Crystal record: MgAl2SeSTe2 (P1)

MgAl2SeSTe2 was modelled from MgIn2Se2Te2 (C2; itself a constructed crystal) by replacing 50% of the Se by S in an ordered pattern, then replacing In by Al.

We optimised the atoms and lattice with plane-wave r2SCAN in our DFT code. We then ran the hybrid HSE06 (VASP) on the result. For comparison we relaxed it with PBEsol (our DFT code).

Computing times, on virtual CPUs of a shared AMD EPYC server
Method | k-points | One run
r2SCAN (our DFT code) | 4×4×6 | 1.8 min on 1 CPU
PBEsol (our DFT code) | 4×4×6 | 59 s on 1 CPU
r2SCAN+SOC (our DFT code) | 4×4×6 | 94 s on 2 CPUs
HLE17 (VASP) | 4×4×6 | not given
RS-DDH (VASP) | 3×3×3 | not given
HSE06 (VASP) | 3×3×3 | not given
One run is the wall time to compute the 7-atom cell from scratch, at fixed geometry with those k-points, plus any analysis of its bands, orbitals and charges, which differs between methods. One run of RS-DDH (VASP) leaves out the run for its permittivity.

Spin-orbit coupling is left out of the properties listed below, though the crystal holds Te. The formation energy's elemental references include the S8 molecule.

Band gap (eV): r2SCAN gives 2.35, HSE06 gives 2.68, PBEsol gives 1.87
Formation energy (eV/atom): r2SCAN gives −0.980, PBEsol gives −0.779
Volume per atom (Å³): r2SCAN gives 28.30, PBEsol gives 27.49
Mean static permittivity: r2SCAN gives 8.0, PBEsol gives 9.1
Bulk modulus (GPa): PBEsol gives 34
Harmonic-mean electron mass (m_e): r2SCAN gives 0.334, PBEsol gives 0.321

In r2SCAN the gap is indirect; the valence edge is mainly Te p.

At 0 K, r2SCAN finds no imaginary vibration at the zone centre.

The crystal is triclinic (P1). Its primitive cell in fractional coordinates:
a, b, c = 6.903, 6.881, 5.893 Å; α, β, γ = 113.64°, 114.45°, 105.96°
Mg 0.0114 0.0016 0.9993
S 0.4043 0.1727 0.0415
Se 0.8413 0.5965 0.9733
Al 0.4913 0.4983 0.0016
Al 0.721 0.2675 0.4875
Te 0.5794 0.8726 0.4812
Te 0.1252 0.4169 0.5156

Mg has 1 S at 2.50, 1 Se at 2.62 and 2 Te at 2.80 Å; Al has 1 S at 2.28 to 2.29, 1 Se at 2.41 to 2.42 and 2 Te at 2.60 to 2.62 Å.